Relaxed crystal structures

Mn8Pt7Si (I4/mmm), relaxed in r2SCAN:
{"group": "I4/mmm", "cell": {"a": 7.771, "c": 7.688}, "sites": [["Si", "2a", 0, 0, 0], ["Pt", "2b", 0, 0, 0.5], ["Pt", "4c", 0, 0.5, 0], ["Pt", "8h", 0.2381, 0.2381, 0], ["Mn", "16n", 0, 0.2508, 0.2581]]}

Mn8Pt7Be (I4/mmm), relaxed in r2SCAN:
{"group": "I4/mmm", "cell": {"a": 7.834, "c": 7.504}, "sites": [["Be", "2a", 0, 0, 0], ["Pt", "2b", 0, 0, 0.5], ["Pt", "4c", 0, 0.5, 0], ["Pt", "8h", 0.2388, 0.2388, 0], ["Mn", "16n", 0, 0.2493, 0.255]]}

Mn8CoPt7 (I4/mmm), relaxed in r2SCAN:
{"group": "I4/mmm", "cell": {"a": 7.942, "c": 7.302}, "sites": [["Co", "2a", 0, 0, 0], ["Pt", "2b", 0, 0, 0.5], ["Pt", "4c", 0, 0.5, 0], ["Pt", "8h", 0.2471, 0.2471, 0], ["Mn", "16n", 0, 0.2464, 0.2475]]}

Mn8CoNiPt6 (Fmm2), relaxed in r2SCAN:
{"group": "Fmm2", "cell": {"a": 7.279, "b": 11.105, "c": 11.13}, "sites": [["Co", "4a", 0, 0, 0.003], ["Ni", "4a", 0, 0, 0.2507], ["Pt", "4a", 0, 0, 0.4989], ["Pt", "4a", 0, 0, 0.7544], ["Pt", "8c", 0, 0.2465, 0.0021], ["Pt", "8c", 0, 0.2463, 0.2517], ["Mn", "16e", 0.2436, 0.1206, 0.1267], ["Mn", "16e", 0.2498, 0.1221, 0.8771]]}

Mn8CoNiPt6 (Cmcm), relaxed in r2SCAN:
{"group": "Cmcm", "cell": {"a": 11.1, "b": 14.557, "c": 5.571}, "sites": [["Co", "4c", 0, 0.1243, 0.25], ["Ni", "4c", 0, 0.8757, 0.25], ["Pt", "4c", 0, 0.375, 0.25], ["Pt", "4c", 0, 0.6249, 0.25], ["Pt", "8g", 0.2435, 0.1248, 0.25], ["Pt", "8g", 0.2438, 0.8752, 0.25], ["Mn", "8e", 0.1159, 0, 0], ["Mn", "8e", 0.3724, 0, 0], ["Mn", "16h", 0.1211, 0.2478, 0]]}

Mn8CoNiPt6 (Ama2), relaxed in r2SCAN:
{"group": "Ama2", "cell": {"a": 7.284, "b": 15.754, "c": 15.646}, "sites": [["Ni", "4b", 0.25, 0.1259, 0.1265], ["Co", "4b", 0.25, 0.2481, 0.2482], ["Co", "4b", 0.25, 0.8743, 0.1267], ["Ni", "4b", 0.25, 0.7519, 0.2485], ["Pt", "4b", 0.25, 0.0004, 0.0047], ["Pt", "4b", 0.25, 0.3732, 0.3751], ["Pt", "4b", 0.25, 0.6272, 0.3748], ["Pt", "4b", 0.25, -0.0001, 0.2449], ["Pt", "4b", 0.25, 0.1272, 0.3708], ["Pt", "4b", 0.25, 0.8725, 0.3705], ["Pt", "4b", 0.25, 0.2524, 0.5025], ["Pt", "4b", 0.25, 0.7474, 0.502], ["Pt", "4b", 0.25, 0.1285, 0.6272], ["Pt", "4b", 0.25, 0.872, 0.6271], ["Pt", "4b", 0.25, 0.0001, 0.4988], ["Pt", "4b", 0.25, 0.0006, 0.7508], ["Mn", "4a", 0, 0, 0.1255], ["Mn", "4a", 0, 0, 0.3719], ["Mn", "4a", 0, 0, 0.6253], ["Mn", "4a", 0, 0, 0.877], ["Mn", "8c", -0.0016, 0.1278, 0.2439], ["Mn", "8c", 0.0022, 0.2498, 0.3698], ["Mn", "8c", 0.0014, 0.3754, 0.5063], ["Mn", "8c", -0.0001, 0.1264, 0.4992], ["Mn", "8c", -0.0039, 0.254, 0.63], ["Mn", "8c", 0.0001, 0.1293, 0.7505]]}

Mn8Pt7B (I4/mmm), relaxed in r2SCAN:
{"group": "I4/mmm", "cell": {"a": 8.018, "c": 7.145}, "sites": [["B", "2a", 0, 0, 0], ["Pt", "2b", 0, 0, 0.5], ["Pt", "4c", 0, 0.5, 0], ["Pt", "8h", 0.2501, 0.2501, 0], ["Mn", "16n", 0, 0.2443, 0.242]]}

Mn8CoNiPt6 (P42/mcm), relaxed in r2SCAN:
{"group": "P4_2/mcm", "cell": {"a": 11.222, "c": 7.193}, "sites": [["Co", "4i", 0.122, 0.122, 0], ["Ni", "4j", 0.1222, 0.1222, 0.5], ["Pt", "4i", 0.3735, 0.3735, 0], ["Pt", "4j", 0.3733, 0.3733, 0.5], ["Pt", "8n", 0.1228, 0.3701, 0], ["Pt", "8n", 0.8767, 0.3686, 0], ["Mn", "2b", 0, 0, 0.25], ["Mn", "2d", 0.5, 0.5, 0.25], ["Mn", "4e", 0, 0.5, 0.25], ["Mn", "8l", 0.2387, 0, 0.25], ["Mn", "8m", 0.2474, 0.5, 0.25], ["Mn", "8o", 0.2444, 0.2444, 0.2495]]}

Mn8CoNiPt6 (Cmmm), relaxed in r2SCAN:
{"group": "Cmmm", "cell": {"a": 7.866, "b": 7.304, "c": 7.807}, "sites": [["Co", "2a", 0, 0, 0], ["Ni", "2b", 0.5, 0, 0], ["Pt", "2c", 0.5, 0, 0.5], ["Pt", "2d", 0, 0, 0.5], ["Pt", "8o", 0.2509, 0, 0.2416], ["Mn", "4e", 0.25, 0.25, 0], ["Mn", "4f", 0.25, 0.25, 0.5], ["Mn", "8n", 0, 0.2483, 0.2382]]}
